Relaxed point defects in Ca2ZrO4 (Pbam)

Each is one defect in a periodic cell, named by the atoms that it adds and removes. Nearby atoms may have rearranged, and its site needn't be the most stable one. Unless it was free, the lattice is the bulk crystal's, which may come from another functional.

Mn in place of one Zr atom (Ca64MnO128Zr31, atomic moments summing to 2.9 μB), loosely relaxed in r2SCAN:
224
Lattice="11.4325 -9.8525 0 11.4325 9.8525 0 0 -9.8525 13.1554" pbc="T T T"
Ca 11.827 -6.762 0.028
O 9.892 -5.386 0.018
O 15.604 -5.353 -0.001
O 12.985 -4.497 0
Ca 11.061 -3.162 -0.001
Ca 16.77 -3.153 -0.001
Ca 19.633 -1.768 0.019
Ca 2.455 -1.741 0.032
O 4.394 -0.421 0.002
O 15.844 -0.428 0
O 7.023 0.428 -0.001
O 18.472 0.42 0.001
Ca 20.41 1.742 0.032
Ca 3.232 1.767 0.019
Ca 11.805 3.162 -0.001
O 9.881 4.497 -0.001
O 15.6 4.5 -0.001
O 7.262 5.353 -0.001
O 12.974 5.386 0.018
Ca 11.039 6.761 0.027
O 21.628 -0.455 0.137
O 1.239 0.454 0.132
Mn 11.429 -9.854 1.644
O 10.696 -8.087 1.644
O 7.802 -6.856 1.644
O 13.521 -6.827 1.644
Zr 8.573 -4.926 1.644
Zr 14.293 -4.915 1.644
O 3.631 -2.996 1.645
O 9.374 -3.015 1.644
O 15.089 -2.997 1.644
O 20.777 -3.025 1.644
O 6.505 -1.917 1.644
O 12.23 -1.915 1.644
O 17.943 -1.918 1.644
O 0.736 -1.766 1.644
Zr 5.717 0.003 1.644
Zr 11.433 0 1.644
Zr 17.149 -0.002 1.644
O 4.923 1.918 1.644
O 10.635 1.915 1.644
O 16.361 1.917 1.644
O 7.777 2.997 1.644
O 13.492 3.015 1.644
Zr 8.573 4.914 1.644
Zr 14.293 4.926 1.644
O 10.195 -10.307 3.151
O 12.672 -9.398 3.156
Ca 8.977 -8.111 3.256
Ca 14.665 -8.085 3.27
Ca 11.827 -6.762 3.261
Ca 6.108 -6.707 3.29
Ca 17.528 -6.7 3.29
O 4.167 -5.353 3.29
O 9.892 -5.386 3.27
O 15.604 -5.353 3.29
O 7.266 -4.5 3.29
O 12.985 -4.497 3.289
O 18.694 -4.499 3.289
Ca 11.061 -3.162 3.29
Ca 16.77 -3.153 3.29
Ca 5.325 -3.146 3.29
Ca 8.196 -1.783 3.29
Ca 13.913 -1.769 3.293
Ca 19.633 -1.768 3.269
Ca 2.455 -1.741 3.256
O 4.394 -0.421 3.287
O 10.124 -0.432 3.296
O 15.843 -0.428 3.289
O 7.023 0.428 3.289
O 12.742 0.432 3.296
O 18.472 0.421 3.287
Ca 8.953 1.769 3.293
Ca 14.67 1.783 3.29
Ca 11.805 3.162 3.29
O 9.881 4.497 3.289
O 12.974 5.386 3.27
Ca 11.039 6.762 3.26
O 12.235 -11.757 4.912
Zr 11.434 -9.852 4.851
O 4.926 -7.938 4.932
O 10.629 -7.949 4.912
O 16.352 -7.936 4.93
O 7.787 -6.853 4.926
O 13.499 -6.857 4.919
Zr 2.848 -4.91 4.927
Zr 8.585 -4.943 4.927
Zr 14.29 -4.93 4.928
Zr 20.009 -4.923 4.928
O 3.646 -2.999 4.926
O 9.374 -3.023 4.93
O 15.082 -3.013 4.935
O 20.799 -2.995 4.919
O 6.507 -1.915 4.931
O 12.229 -1.915 4.94
O 17.946 -1.917 4.929
Zr 5.713 0.002 4.933
Zr 11.433 0 4.949
Zr 17.153 -0.002 4.933
O 10.637 1.915 4.941
O 7.784 3.013 4.934
O 13.492 3.023 4.93
O 10.125 -10.287 6.527
O 12.74 -9.418 6.525
Ca 11.05 -12.995 6.56
Ca 8.192 -11.63 6.575
Ca 13.911 -11.622 6.563
O 15.839 -10.281 6.579
O 7.027 -9.424 6.578
Ca 8.955 -8.084 6.563
Ca 14.674 -8.075 6.575
Ca 6.097 -6.7 6.576
Ca 11.815 -6.709 6.561
Ca 17.532 -6.699 6.577
O 4.162 -5.352 6.571
O 9.888 -5.364 6.578
O 15.599 -5.361 6.578
O 21.319 -5.353 6.574
O 1.546 -4.488 6.578
O 7.271 -4.5 6.571
O 12.98 -4.499 6.574
O 18.7 -4.491 6.578
Ca 5.336 -3.153 6.576
Ca 11.054 -3.151 6.585
Ca 16.767 -3.153 6.577
Ca 8.195 -1.781 6.576
Ca 13.91 -1.773 6.586
O 10.124 -0.434 6.6
O 15.842 -0.433 6.575
O 7.024 0.432 6.575
O 12.741 0.433 6.6
Ca 8.956 1.773 6.586
Ca 14.671 1.78 6.576
Ca 11.812 3.151 6.585
O 9.37 -12.863 8.218
O 6.509 -11.77 8.223
O 12.227 -11.765 8.205
Zr 5.717 -9.852 8.222
Zr 11.432 -9.853 8.186
Zr 17.149 -9.853 8.222
O 4.924 -7.936 8.221
O 10.638 -7.94 8.205
O 16.356 -7.936 8.223
O 2.063 -6.842 8.226
O 7.782 -6.842 8.219
O 13.496 -6.842 8.217
O 19.215 -6.842 8.225
Zr 2.857 -4.925 8.223
Zr 8.577 -4.927 8.223
Zr 14.289 -4.925 8.221
Zr 20.009 -4.928 8.221
O 3.651 -3.01 8.219
O 9.37 -3.01 8.226
O 15.083 -3.01 8.225
O 6.509 -1.917 8.22
O 12.227 -1.912 8.239
O 10.638 1.912 8.239
Zr 11.432 0 8.258
O 10.124 -10.286 9.844
O 12.741 -9.419 9.844
Ca 11.815 -16.562 9.883
O 9.888 -15.217 9.866
O 12.98 -14.352 9.87
Ca 11.054 -13.003 9.858
Ca 8.195 -11.633 9.868
Ca 13.91 -11.626 9.858
O 4.406 -10.281 9.865
O 15.842 -10.285 9.869
O 7.024 -9.42 9.868
O 18.459 -9.424 9.865
Ca 3.241 -8.075 9.869
Ca 8.956 -8.079 9.858
Ca 14.671 -8.072 9.868
Ca 20.387 -8.084 9.881
Ca 6.099 -6.699 9.867
Ca 11.812 -6.701 9.858
Ca 17.53 -6.7 9.868
O 4.166 -5.361 9.866
O 9.886 -5.353 9.87
O 15.595 -5.352 9.873
O 7.267 -4.491 9.866
O 12.978 -4.488 9.866
O 18.704 -4.5 9.872
Ca 5.334 -3.153 9.867
Ca 16.768 -3.152 9.868
Ca 11.05 -3.142 9.883
Ca 8.192 -1.778 9.869
Ca 13.911 -1.769 9.88
O 10.125 -0.435 9.917
O 12.74 0.434 9.918
Zr 8.585 -14.795 11.517
Zr 14.29 -14.782 11.516
O 9.374 -12.876 11.514
O 15.082 -12.865 11.509
O 6.507 -11.767 11.512
O 12.229 -11.767 11.503
O 17.946 -11.769 11.514
Zr 5.713 -9.85 11.511
Zr 11.433 -9.852 11.495
Zr 17.153 -9.855 11.511
O 4.92 -7.936 11.514
O 10.637 -7.937 11.503
O 16.359 -7.938 11.512
O 22.062 -7.949 11.531
O 2.066 -6.857 11.525
O 19.22 -6.853 11.517
O 7.784 -6.84 11.509
O 13.492 -6.83 11.514
Zr 8.576 -4.923 11.516
Zr 14.281 -4.91 11.517
O 9.367 -2.995 11.525
O 15.078 -2.999 11.517
O 12.236 -1.905 11.531
Zr 11.434 0 11.593
O 10.124 -10.284 13.148
O 12.742 -9.42 13.148
O 7.266 -14.352 13.154
Ca 5.325 -12.998 13.154
Ca 8.196 -11.635 13.153
Ca 13.913 -11.622 13.151
Ca 8.953 -8.083 13.151
Ca 14.67 -8.07 13.154
Ca 6.095 -6.699 13.154
Ca 17.54 -6.706 13.153

One interstitial Cu atom (Ca24CuO48Zr12, charge +1), loosely relaxed in r2SCAN:
85
Lattice="5.7163 -9.8525 0 5.7163 9.8525 0 5.7163 0 9.8665" pbc="T T T"
O 4.188 -5.356 0.006
O 7.282 -4.488 0.011
Ca 5.316 -3.162 0.006
Ca 2.473 -1.725 0.003
O 7.035 0.419 0
Ca 6.164 3.154 0.002
O 7.271 5.318 0.004
O 7.811 -6.859 1.644
Zr 8.588 -4.9 1.645
O 3.629 -2.996 1.644
O 9.41 -2.999 1.644
O 6.487 -1.926 1.644
Zr 11.033 -0.3 1.644
Zr 5.721 0.005 1.644
Cu 1.596 1.072 1.644
O 10.681 1.773 1.644
O 4.98 1.942 1.644
O 7.836 2.996 1.644
Zr 8.586 4.93 1.643
O 6.466 7.893 1.644
Ca 6.083 -6.699 3.325
O 9.88 -5.405 3.294
O 7.28 -4.488 3.277
Ca 5.316 -3.161 3.282
Ca 11.071 -3.242 3.335
Ca 8.14 -1.844 3.308
O 4.413 -0.395 3.295
O 7.035 0.419 3.287
Ca 8.955 1.766 3.307
Ca 6.165 3.153 3.285
O 9.902 4.497 3.283
O 7.272 5.317 3.285
Ca 8.189 8.127 3.285
O 10.015 -0.478 3.361
O 12.761 0.431 3.391
Ca 3.395 1.896 3.381
O 7.79 -6.837 4.945
O 9.371 -3.025 4.938
O 6.502 -1.935 4.937
O 12.216 -1.93 4.923
Zr 5.73 -0.015 4.917
O 10.648 1.908 4.934
O 7.809 3.006 4.94
Zr 8.59 4.928 4.936
O 9.359 6.848 4.916
Zr 8.57 -4.919 4.954
Zr 11.46 -0.002 4.989
O 4.984 1.926 4.972
Ca 8.965 -8.093 6.588
O 9.892 -5.348 6.583
O 7.271 -4.492 6.586
Ca 11.049 -3.146 6.588
Ca 8.202 -1.783 6.584
Ca 13.918 -1.784 6.57
O 4.418 -0.437 6.56
O 10.134 -0.437 6.595
O 7.045 0.404 6.57
O 12.762 0.405 6.584
Ca 8.964 1.759 6.567
Ca 6.108 3.169 6.572
Ca 11.824 3.168 6.583
O 9.893 4.504 6.571
O 7.268 5.361 6.569
Ca 11.05 6.704 6.567
O 10.648 -7.945 8.22
Zr 8.591 -4.925 8.222
O 9.359 -3.004 8.239
O 6.5 -1.931 8.231
O 12.218 -1.933 8.218
Zr 5.745 -0.003 8.167
Zr 11.445 -0.014 8.236
O 10.7 1.927 8.183
O 7.789 3.016 8.21
O 13.526 3.006 8.215
Zr 8.57 4.934 8.197
O 9.371 6.827 8.216
Ca 11.8 -6.7 9.83
Ca 13.856 -1.844 9.846
O 15.731 -0.478 9.793
O 7.046 0.431 9.763
Ca 14.672 1.766 9.848
Ca 9.111 1.896 9.774
Ca 11.071 6.611 9.819
O 10.13 -0.395 9.859
O 9.878 4.448 9.86

One interstitial Cu atom (Ca24CuO48Zr12, charge +3), loosely relaxed in r2SCAN:
85
Lattice="5.7163 -9.8525 0 5.7163 9.8525 0 5.7163 0 9.8665" pbc="T T T"
Ca 6.107 -6.685 0.016
Ca 5.332 -3.163 0.016
O 4.148 -0.341 0.299
O 1.585 0.339 0.301
O 7.788 -6.784 1.645
Zr 8.541 -4.87 1.645
O 3.65 -3.065 1.644
O 9.352 -2.97 1.644
O 6.485 -1.85 1.644
Zr 11.336 -0.102 1.642
Cu 2.867 -0.003 1.649
Zr 5.825 0.107 1.643
O 10.673 1.854 1.644
O 5 2.011 1.644
O 7.802 2.973 1.643
Zr 8.614 4.873 1.643
O 6.439 7.844 1.644
O 7.296 -9.514 2.995
O 4.151 -0.34 2.999
Ca 6.106 -6.683 3.272
O 9.857 -5.367 3.299
O 7.258 -4.447 3.292
Ca 5.332 -3.162 3.271
Ca 11.008 -3.211 3.299
Ca 8.169 -1.788 3.297
O 10.15 -0.436 3.319
O 7.01 0.44 3.319
Ca 8.988 1.793 3.296
Ca 3.343 2.062 3.337
Ca 6.147 3.214 3.299
O 9.894 4.452 3.292
O 7.3 5.37 3.298
Ca 8.097 7.793 3.339
O 7.77 -6.82 4.944
Zr 8.542 -4.886 4.944
O 9.355 -2.989 4.945
O 6.451 -1.886 4.908
O 12.204 -1.909 4.946
O 4.951 1.912 4.946
O 10.703 1.889 4.909
O 7.799 2.992 4.944
Zr 8.611 4.889 4.946
O 9.386 6.821 4.945
Zr 11.351 -0.05 4.994
Zr 5.805 0.054 4.989
Ca 8.965 -8.042 6.573
O 9.88 -5.374 6.56
O 7.276 -4.474 6.593
Ca 11.052 -3.18 6.586
Ca 8.189 -1.803 6.58
Ca 13.905 -1.805 6.571
O 4.413 -0.415 6.587
O 10.131 -0.415 6.564
O 7.02 0.419 6.564
O 12.742 0.421 6.589
Ca 8.963 1.808 6.581
Ca 6.103 3.185 6.587
Ca 11.819 3.186 6.567
O 9.881 4.477 6.593
O 7.275 5.379 6.562
Ca 11.054 6.669 6.567
O 10.703 -7.964 8.246
Zr 8.612 -4.96 8.209
O 9.385 -3.027 8.21
O 6.488 -1.908 8.208
O 12.167 -1.884 8.245
Zr 5.63 -0.052 8.158
Zr 11.521 0.056 8.158
O 10.665 1.912 8.208
O 7.77 3.034 8.211
O 13.516 2.993 8.21
Zr 8.545 4.967 8.209
O 9.356 6.865 8.208
Ca 8.097 -2.056 9.817
O 15.864 -0.436 9.835
O 12.725 0.44 9.833
Ca 9.058 2.06 9.818
O 9.896 -5.401 9.861
O 12.976 -4.448 9.862
Ca 13.884 -1.789 9.857
Ca 14.705 1.792 9.859
Ca 11.862 3.213 9.854
O 9.856 4.486 9.857
O 13.014 5.37 9.856
Ca 11.008 6.642 9.855

One interstitial Cu atom (Ca24CuO48Zr12, charge -1), loosely relaxed in r2SCAN:
85
Lattice="5.7163 -9.8525 0 5.7163 9.8525 0 5.7163 0 9.8665" pbc="T T T"
Ca 9.014 1.748 0.012
Ca 6.108 3.17 0.002
O 4.149 4.496 0.004
O 7.306 5.399 0.003
Ca 5.307 6.731 0.004
O 7.749 -6.785 1.645
Zr 8.539 -4.888 1.644
O 3.692 -3.07 1.644
O 9.359 -3.002 1.644
O 6.596 -1.908 1.644
Cu 3.195 -0.203 1.644
Zr 5.874 0.027 1.645
Zr 11.81 0.104 1.645
O 4.981 1.914 1.643
O 10.692 1.908 1.645
O 7.791 2.993 1.644
Zr 8.628 4.877 1.643
O 6.432 7.911 1.644
Ca 6.093 -6.741 3.328
O 9.865 -5.357 3.284
O 7.263 -4.459 3.302
Ca 5.366 -3.082 3.293
Ca 11.024 -3.122 3.283
Ca 8.249 -1.736 3.302
O 4.553 -0.598 3.294
O 10.174 -0.441 3.307
O 7.097 0.44 3.296
Ca 9.013 1.747 3.277
Ca 3.217 1.868 3.293
Ca 6.107 3.168 3.286
O 9.892 4.453 3.298
O 7.308 5.398 3.286
Ca 8.149 7.869 3.327
O 12.612 0.737 3.519
Zr 8.558 -4.889 4.936
O 9.382 -2.988 4.948
O 12.218 -1.909 4.942
Zr 5.734 -0.008 4.935
Zr 11.363 0.004 4.935
O 4.927 1.908 4.895
O 7.77 3.006 4.923
Zr 8.613 4.885 4.948
O 9.399 6.803 4.949
O 7.773 -6.786 4.971
O 6.557 -1.923 4.955
O 10.562 1.938 5.011
Ca 8.927 -8.098 6.539
O 4.382 -0.425 6.506
O 9.897 -5.352 6.556
O 7.278 -4.487 6.6
Ca 11.068 -3.157 6.575
Ca 8.196 -1.758 6.598
Ca 13.912 -1.759 6.556
O 10.098 -0.424 6.648
O 7.02 0.432 6.552
O 12.736 0.433 6.603
Ca 8.926 1.755 6.615
Ca 6.085 3.141 6.555
Ca 11.801 3.141 6.6
O 9.898 4.5 6.6
O 7.276 5.366 6.556
Ca 11.068 6.695 6.58
O 10.562 -7.915 8.144
Zr 8.613 -4.968 8.21
O 9.399 -3.049 8.206
O 6.502 -1.91 8.212
O 12.273 -1.921 8.2
Zr 5.648 0.003 8.219
Zr 11.45 -0.006 8.22
O 13.487 3.006 8.231
O 7.772 3.066 8.184
Zr 8.558 4.963 8.217
O 9.381 6.864 8.207
O 10.643 1.91 8.26
O 6.895 0.736 9.637
Ca 11.81 -6.741 9.828
Ca 8.149 -1.983 9.828
O 15.889 -0.44 9.847
O 9.894 -5.4 9.857
O 12.98 -4.459 9.852
Ca 11.082 -3.081 9.862
Ca 13.966 -1.736 9.853
O 10.268 -0.597 9.859
O 12.814 0.44 9.858
Ca 8.933 1.869 9.863

One interstitial Cu atom (Ca24CuO48Zr12, atomic moments summing to 0.6 μB), loosely relaxed in r2SCAN:
85
Lattice="5.7163 -9.8525 0 5.7163 9.8525 0 5.7163 0 9.8665" pbc="T T T"
O 4.176 -5.377 0.001
Ca 5.35 -3.091 0.001
O 10.164 -0.429 0.01
Ca 9.011 1.788 0.001
O 4.154 4.505 0.004
Ca 5.286 6.701 0.001
O 7.778 -6.827 1.645
Zr 8.544 -4.908 1.644
O 3.663 -3.016 1.644
O 9.341 -3.005 1.644
O 6.558 -1.869 1.644
Cu 3.455 -0.378 1.645
Zr 11.629 0.046 1.644
Zr 5.969 0.106 1.644
O 4.994 1.936 1.644
O 10.682 1.913 1.644
O 7.789 3.009 1.644
Zr 8.611 4.907 1.644
O 6.432 7.897 1.644
Ca 6.108 -6.716 3.307
O 9.87 -5.348 3.285
O 7.252 -4.479 3.293
Ca 11.002 -3.151 3.287
Ca 5.35 -3.091 3.287
Ca 8.234 -1.749 3.306
O 4.491 -0.476 3.309
O 10.165 -0.428 3.278
O 7.12 0.447 3.315
Ca 3.247 1.823 3.296
Ca 9.011 1.788 3.288
Ca 6.11 3.204 3.299
O 9.892 4.476 3.288
O 7.295 5.406 3.292
O 12.684 0.558 3.422
Ca 8.087 7.888 3.355
O 7.783 -6.817 4.945
Zr 8.557 -4.906 4.934
O 9.363 -2.995 4.946
O 6.528 -1.91 4.937
Zr 11.39 0.003 4.932
O 4.943 1.927 4.912
O 7.784 3.013 4.929
Zr 8.607 4.899 4.948
O 9.382 6.825 4.945
O 12.185 -1.923 4.962
Zr 5.722 0.004 4.957
O 10.611 1.932 4.971
O 4.386 -0.415 6.537
Ca 8.945 -8.084 6.557
O 9.893 -5.352 6.562
O 7.274 -4.495 6.588
Ca 11.059 -3.162 6.582
Ca 8.189 -1.76 6.583
Ca 13.905 -1.76 6.571
O 10.101 -0.414 6.618
O 7.02 0.435 6.569
O 12.737 0.436 6.586
Ca 8.944 1.768 6.598
Ca 6.097 3.147 6.569
Ca 11.813 3.147 6.586
O 9.892 4.5 6.592
O 7.273 5.357 6.567
Ca 11.059 6.689 6.573
O 10.612 -7.921 8.184
Zr 8.607 -4.953 8.206
O 9.382 -3.027 8.21
O 6.469 -1.924 8.193
O 12.244 -1.908 8.218
Zr 5.675 0.002 8.224
Zr 11.437 0.006 8.196
O 10.658 1.929 8.242
O 7.783 3.035 8.21
O 13.501 3.013 8.226
Zr 8.557 4.946 8.221
O 9.362 6.857 8.209
O 6.968 0.558 9.734
Ca 11.824 -6.716 9.849
Ca 8.088 -1.963 9.8
Ca 13.95 -1.749 9.849
O 10.206 -0.475 9.845
O 12.836 0.447 9.839
O 12.968 -4.479 9.862
Ca 8.963 1.823 9.859
Ca 11.826 3.204 9.856
O 13.013 5.406 9.863

One interstitial Cu atom (Ca64CuO128Zr32, charge +2, atomic moments summing to 0.9 μB), relaxed in r2SCAN:
225
Lattice="11.4325 -9.8525 0 11.4325 9.8525 0 0 -9.8525 13.1554" pbc="T T T"
Ca 11.803 -6.67 0.014
O 9.886 -5.353 0.004
O 7.263 -4.497 0.004
Ca 5.346 -3.18 0.013
Ca 11.039 -3.132 0.002
Ca 8.184 -1.775 0.001
Ca 13.905 -1.754 -0.001
Ca 20.398 1.777 0
Ca 17.542 3.134 0.002
O 4.221 -0.358 0.185
O 1.497 0.359 0.185
Zr 11.361 -9.93 1.644
O 10.656 -7.977 1.644
O 7.797 -6.849 1.644
O 13.491 -6.791 1.644
Zr 8.574 -4.925 1.644
Zr 14.265 -4.871 1.644
O 3.658 -3.06 1.644
O 9.352 -3.002 1.645
O 15.09 -2.985 1.645
O 20.79 -3.006 1.644
O 6.493 -1.874 1.645
O 12.222 -1.906 1.644
O 17.945 -1.919 1.644
Cu 2.859 0 1.645
Zr 11.425 0.007 1.644
Zr 17.157 -0.005 1.644
Zr 5.789 0.079 1.644
O 10.636 1.921 1.644
O 16.36 1.908 1.644
O 4.962 1.995 1.644
O 7.791 3.008 1.644
O 13.491 2.987 1.644
Zr 8.575 4.927 1.644
Zr 14.317 4.873 1.644
O 12.187 7.859 1.644
O 12.929 -9.493 3.103
O 4.221 -0.358 3.104
O 10.157 -10.297 3.31
Ca 8.965 -8.075 3.288
Ca 14.741 -7.824 3.347
Ca 6.11 -6.719 3.286
Ca 11.803 -6.671 3.275
Ca 17.563 -6.655 3.297
O 4.179 -5.392 3.291
O 9.886 -5.353 3.285
O 15.571 -5.367 3.299
O 7.263 -4.497 3.284
O 12.97 -4.459 3.291
O 18.696 -4.494 3.29
Ca 5.346 -3.18 3.275
Ca 11.039 -3.132 3.286
Ca 16.767 -3.143 3.291
Ca 2.407 -2.027 3.347
Ca 8.184 -1.775 3.289
Ca 13.904 -1.754 3.29
Ca 19.619 -1.782 3.295
O 10.109 -0.423 3.291
O 15.849 -0.431 3.291
O 6.992 0.446 3.31
O 12.732 0.433 3.291
O 18.473 0.425 3.29
Ca 8.962 1.785 3.295
Ca 14.677 1.756 3.289
Ca 11.815 3.145 3.291
O 9.885 4.496 3.29
O 13.011 5.369 3.299
Ca 11.018 6.657 3.297
O 12.213 -11.782 4.946
O 10.683 -7.953 4.903
O 4.928 -7.941 4.935
O 16.368 -7.921 4.947
O 7.796 -6.848 4.929
O 13.474 -6.808 4.947
O 19.217 -6.839 4.94
Zr 8.574 -4.925 4.93
Zr 20.007 -4.925 4.944
O 3.675 -3.043 4.946
O 9.353 -3.002 4.929
O 15.082 -2.988 4.933
O 20.797 -3.012 4.941
O 6.466 -1.898 4.904
O 12.221 -1.909 4.935
O 17.944 -1.916 4.937
Zr 11.423 0.002 4.926
Zr 17.158 0.001 4.925
O 10.637 1.919 4.938
O 13.5 2.99 4.933
Zr 11.44 -9.871 4.982
Zr 2.882 -4.972 4.95
Zr 14.267 -4.879 4.95
Zr 5.709 0.02 4.982
O 10.146 -10.279 6.541
O 7.003 0.428 6.541
Ca 11.053 -13.022 6.587
Ca 8.194 -11.631 6.581
Ca 13.916 -11.641 6.586
O 15.827 -10.274 6.572
O 7.033 -9.422 6.587
O 12.755 -9.43 6.571
Ca 8.963 -8.068 6.567
Ca 14.666 -8.062 6.586
Ca 6.107 -6.711 6.574
Ca 11.809 -6.687 6.58
Ca 17.528 -6.681 6.588
O 4.177 -5.377 6.59
O 9.884 -5.358 6.569
O 21.317 -5.358 6.585
O 15.591 -5.345 6.571
O 1.558 -4.506 6.571
O 7.265 -4.493 6.569
O 12.972 -4.473 6.59
O 18.697 -4.493 6.586
Ca 5.34 -3.164 6.58
Ca 11.042 -3.14 6.574
Ca 16.769 -3.148 6.578
Ca 8.186 -1.783 6.568
Ca 13.905 -1.77 6.58
O 10.115 -0.428 6.588
O 15.84 -0.431 6.58
O 12.741 0.433 6.58
Ca 8.955 1.781 6.581
Ca 14.676 1.773 6.58
Ca 11.813 3.15 6.579
O 9.364 -12.858 8.226
O 6.51 -11.762 8.232
O 12.224 -11.765 8.218
Zr 5.704 -9.856 8.195
Zr 17.137 -9.856 8.248
Zr 11.445 -9.847 8.248
O 4.925 -7.938 8.226
O 10.639 -7.941 8.212
O 16.358 -7.939 8.218
O 2.062 -6.842 8.223
O 7.785 -6.845 8.218
O 13.495 -6.842 8.22
O 19.217 -6.845 8.225
Zr 2.858 -4.925 8.222
Zr 8.575 -4.925 8.213
Zr 14.291 -4.925 8.222
Zr 20.007 -4.925 8.23
O 3.654 -3.009 8.22
O 9.364 -3.006 8.218
O 15.087 -3.009 8.223
O 6.511 -1.91 8.212
O 12.223 -1.912 8.226
Zr 11.445 0.006 8.194
O 10.638 1.912 8.231
Ca 11.809 -16.54 9.863
O 9.884 -15.21 9.875
O 12.973 -14.326 9.854
Ca 11.042 -12.992 9.87
Ca 8.186 -11.635 9.876
Ca 13.906 -11.623 9.864
O 4.394 -10.273 9.872
O 10.116 -10.281 9.856
O 15.841 -10.284 9.864
O 7.003 -9.424 9.903
O 12.741 -9.42 9.864
O 18.466 -9.423 9.856
Ca 3.233 -8.062 9.858
Ca 8.955 -8.072 9.863
Ca 14.676 -8.08 9.863
Ca 20.395 -8.068 9.875
Ca 6.096 -6.681 9.856
Ca 11.813 -6.703 9.865
Ca 17.539 -6.711 9.87
O 9.884 -5.358 9.858
O 15.609 -5.377 9.853
O 4.159 -5.345 9.873
O 7.265 -4.492 9.858
O 12.99 -4.505 9.873
O 18.698 -4.492 9.875
Ca 11.054 -3.17 9.856
Ca 16.772 -3.164 9.863
Ca 5.336 -3.148 9.865
Ca 8.194 -1.78 9.863
Ca 13.916 -1.788 9.858
O 10.146 -0.426 9.902
O 12.754 0.423 9.872
O 10.683 -17.805 11.54
O 13.474 -16.66 11.497
Zr 8.575 -14.778 11.514
Zr 14.267 -14.732 11.494
O 9.353 -12.855 11.515
O 15.082 -12.84 11.511
O 12.221 -11.762 11.509
O 17.944 -11.769 11.506
O 6.466 -11.75 11.54
Zr 11.423 -9.851 11.518
Zr 17.159 -9.852 11.518
Zr 5.709 -9.832 11.461
O 4.935 -7.921 11.498
O 10.637 -7.934 11.506
O 16.361 -7.942 11.509
O 13.5 -6.863 11.51
O 7.784 -6.839 11.503
O 19.229 -6.848 11.514
Zr 14.315 -4.971 11.493
Zr 8.575 -4.925 11.499
O 9.365 -3.011 11.503
O 15.108 -3.042 11.497
O 12.213 -1.929 11.497
Zr 11.439 -0.019 11.46
O 15.571 -15.22 13.145
Ca 2.408 -11.879 13.096
Ca 19.62 -11.635 13.148
O 21.59 -10.297 13.133
O 6.992 -9.407 13.133
Ca 8.962 -8.068 13.148
Ca 3.309 -7.824 13.097
Ca 6.131 -6.655 13.146
O 13.011 -4.483 13.144
Ca 11.018 -3.195 13.146
O 12.97 -14.311 13.152
Ca 16.766 -12.996 13.152
O 10.109 -10.276 13.153
O 15.849 -10.284 13.153
O 12.733 -9.419 13.153
O 18.473 -9.428 13.153
Ca 14.677 -8.096 13.154
Ca 11.815 -6.707 13.152
O 9.885 -5.356 13.153
O 15.612 -5.392 13.152
O 7.264 -4.494 13.153

One interstitial H atom (Ca24HO48Zr12, charge +1), loosely relaxed in r2SCAN:
85
Lattice="5.7163 -9.8525 0 5.7163 9.8525 0 5.7163 0 9.8665" pbc="T T T"
Ca 6.092 -6.689 0.007
O 7.263 -4.466 0.042
Ca 2.471 -1.774 0.005
O 4.431 -0.457 0.028
O 7.036 0.392 0.029
Ca 8.959 1.781 0.001
O 7.26 5.362 0
Ca 5.336 6.709 0.004
O 7.798 -6.858 1.645
Zr 8.629 -4.971 1.643
O 3.668 -3.016 1.644
O 9.308 -2.99 1.644
O 6.558 -2.053 1.644
Zr 11.445 0.016 1.645
Zr 5.697 0.075 1.644
O 4.937 1.905 1.645
O 10.643 1.927 1.644
O 7.771 3.01 1.644
Zr 8.568 4.927 1.645
O 6.502 7.939 1.644
H 7.036 -2.899 1.655
O 7.263 -4.462 3.243
Ca 6.091 -6.688 3.282
O 9.893 -5.354 3.291
Ca 11.052 -3.143 3.284
O 4.432 -0.457 3.26
O 10.14 -0.413 3.293
O 7.036 0.393 3.26
O 12.754 0.428 3.291
Ca 3.225 1.769 3.306
Ca 8.959 1.782 3.287
Ca 6.104 3.177 3.305
O 9.873 4.497 3.303
O 7.26 5.361 3.289
Ca 8.187 8.079 3.284
Ca 5.277 -3.188 3.361
Ca 8.255 -1.722 3.364
O 7.774 -6.829 4.919
Zr 8.556 -4.913 4.933
O 9.367 -3.003 4.934
O 6.508 -1.922 4.935
O 12.222 -1.912 4.927
Zr 5.717 -0.009 4.941
Zr 11.442 0.012 4.937
O 4.926 1.905 4.917
O 10.64 1.923 4.935
O 7.773 3.006 4.934
Zr 8.558 4.921 4.945
O 9.349 6.841 4.949
Ca 8.956 -8.069 6.574
O 9.864 -5.36 6.561
O 7.25 -4.496 6.567
Ca 11.046 -3.145 6.56
Ca 8.187 -1.769 6.592
Ca 13.904 -1.768 6.563
O 4.412 -0.431 6.572
O 10.128 -0.432 6.583
O 7.03 0.434 6.568
O 12.747 0.434 6.587
Ca 8.957 1.784 6.581
Ca 6.088 3.153 6.58
Ca 11.804 3.153 6.575
O 9.865 4.493 6.592
O 7.25 5.356 6.588
Ca 11.045 6.707 6.595
O 10.64 -7.93 8.22
Zr 8.558 -4.932 8.21
O 9.35 -3.011 8.207
O 6.506 -1.912 8.228
O 12.224 -1.922 8.22
Zr 5.725 0.011 8.218
Zr 11.433 -0.008 8.214
O 10.642 1.906 8.238
O 7.774 3.023 8.235
O 13.489 3.006 8.221
Zr 8.557 4.939 8.222
O 9.367 6.85 8.221
Ca 10.995 -3.189 9.796
Ca 13.97 -1.724 9.793
Ca 8.942 1.768 9.85
O 9.873 -5.356 9.852
O 15.856 -0.413 9.863
O 7.037 0.429 9.865
Ca 11.821 3.176 9.85
O 9.894 4.499 9.864
